Relaxed crystal structures

ReBr3 (R-3m), relaxed in r2SCAN+rVV10:
{"group": "R-3m", "cell": {"a": 10.658, "c": 21.831}, "sites": [["Re", "18h", 0.076, 0.924, 0.2756], ["Br", "18h", 0.1068, 0.8932, 0.1682], ["Br", "18h", 0.1062, 0.8938, 0.3885], ["Br", "18h", 0.1594, 0.8406, 0.7221]]}

Cu2ReBr6 (P21/c), relaxed in r2SCAN+rVV10:
{"group": "P2_1/a", "cell": {"a": 6.579, "b": 11.286, "c": 6.448, "beta": 111.77}, "sites": [["Re", "2a", 0, 0, 0], ["Cu", "4e", 0.1433, 0.3489, 0.3692], ["Br", "4e", 0.243, 0.1561, 0.2611], ["Br", "4e", 0.2441, 0.8394, 0.2296], ["Br", "4e", 0.769, -0.0161, 0.2325]]}

Cu2ReCl6 (R-3), relaxed in r2SCAN+rVV10:
{"group": "R-3", "cell": {"a": 6.216, "c": 17.115}, "sites": [["Re", "3a", 0, 0, 0], ["Cu", "6c", 0, 0, 0.4171], ["Cl", "18f", 0.3179, 0.0156, 0.0804]]}

Cu2ReCl6 (R-3), relaxed in optB88-vdW:
{"group": "R-3", "cell": {"a": 6.263, "c": 17.301}, "sites": [["Re", "3a", 0, 0, 0], ["Cu", "6c", 0, 0, 0.417], ["Cl", "18f", 0.3182, 0.0178, 0.0802]]}

Cu2ReCl6 (Pnn2), relaxed in r2SCAN+rVV10:
{"group": "Pnn2", "cell": {"a": 5.766, "b": 6.221, "c": 10.806}, "sites": [["Re", "2a", 0, 0, 0], ["Cu", "4c", 0.2568, -0.0033, 0.333], ["Cl", "4c", 0.2419, 0.3074, 0.0068], ["Cl", "4c", 0.2325, 0.8313, 0.1523], ["Cl", "4c", 0.2351, 0.8521, 0.8419]]}

CuReCl4 (P63/mmc), relaxed in r2SCAN+rVV10:
{"group": "P6_3/mmc", "cell": {"a": 10.631, "c": 7.684}, "sites": [["Re", "6h", 0.2571, 0.5142, 0.25], ["Cu", "6h", 0.8647, 0.7294, 0.25], ["Cl", "6h", 0.1125, 0.225, 0.25], ["Cl", "6h", 0.4829, 0.9658, 0.25], ["Cl", "12k", 0.2319, 0.4638, 0.5466]]}

CuReCl4 (P63mc), relaxed in r2SCAN+rVV10:
{"group": "P6_3mc", "cell": {"a": 10.645, "c": 7.799}, "sites": [["Re", "6c", 0.2576, 0.7424, 0.25], ["Cu", "6c", 0.1158, 0.8842, 0.631], ["Cl", "6c", 0.1089, 0.8911, 0.255], ["Cl", "6c", 0.483, 0.517, 0.2534], ["Cl", "6c", 0.2306, 0.7694, 0.5452], ["Cl", "6c", 0.2317, 0.7683, 0.9659]]}

Cu2MgRe2Cl12 (P2), relaxed in r2SCAN+rVV10:
{"group": "P2", "cell": {"a": 6.157, "b": 10.787, "c": 5.803, "beta": 89.42}, "sites": [["Re", "1a", 0, 0, 0], ["Re", "1c", 0.5, 0.4998, 0], ["Mg", "1a", 0, 0.6868, 0], ["Cu", "2e", 0.0067, 0.3186, 0.2376], ["Cl", "2e", 0.2982, 0.0014, 0.2389], ["Cl", "2e", 0.8165, 0.1501, 0.2363], ["Cl", "2e", 0.8365, 0.8423, 0.2358], ["Cl", "2e", 0.817, 0.5054, 0.2346], ["Cl", "2e", 0.3332, 0.6531, 0.2332], ["Cl", "2e", 0.3593, 0.3443, 0.2434]]}

ReAl2Si (P42/mnm), relaxed in r2SCAN+rVV10:
{"group": "P4_2/mnm", "cell": {"a": 6.241, "c": 7.225}, "sites": [["Re", "4f", 0.3337, 0.3337, 0], ["Si", "4c", 0, 0.5, 0], ["Al", "8j", 0.1596, 0.1596, 0.2712]]}

ReAl2Si (P42nm), relaxed in r2SCAN+rVV10:
{"group": "P4_2nm", "cell": {"a": 6.765, "c": 5.77}, "sites": [["Re", "4c", 0.3346, 0.3346, 0], ["Al", "4b", 0, 0.5, -0.2315], ["Si", "4c", 0.1379, 0.1379, 0.2597], ["Al", "4c", 0.1382, 0.1382, 0.7435]]}

Cu2ReBr6 (Pnn2), relaxed in r2SCAN+rVV10:
{"group": "Pnn2", "cell": {"a": 6.125, "b": 6.593, "c": 11.374}, "sites": [["Re", "2a", 0, 0, 0], ["Cu", "4c", 0.2795, -0.0021, 0.3319], ["Br", "4c", 0.2435, 0.3079, 0.0064], ["Br", "4c", 0.2337, 0.8271, 0.1527], ["Br", "4c", 0.2367, 0.8523, 0.8398]]}

Cu2ReCl6 (P21/c), relaxed in r2SCAN+rVV10:
{"group": "P2_1/n", "cell": {"a": 6.177, "b": 5.814, "c": 10.688, "beta": 89.87}, "sites": [["Re", "2a", 0, 0, 0], ["Cu", "4e", -0.0033, 0.263, 0.3321], ["Cl", "4e", 0.3077, 0.2428, 0.009], ["Cl", "4e", 0.8226, 0.2306, 0.1517], ["Cl", "4e", 0.8546, 0.2292, 0.837]]}

Cu2ReCl6 (P321), relaxed in r2SCAN+rVV10:
{"group": "P321", "cell": {"a": 10.795, "c": 5.774}, "sites": [["Re", "1a", 0, 0, 0], ["Re", "2d", "1/3", "2/3", 0.5156], ["Cu", "6g", 0.3305, -0.0036, 0.2577], ["Cl", "6g", 0.9026, 0.7922, 0.2342], ["Cl", "6g", 0.2392, 0.4597, 0.2788], ["Cl", "6g", 0.5673, 0.1266, 0.2474]]}
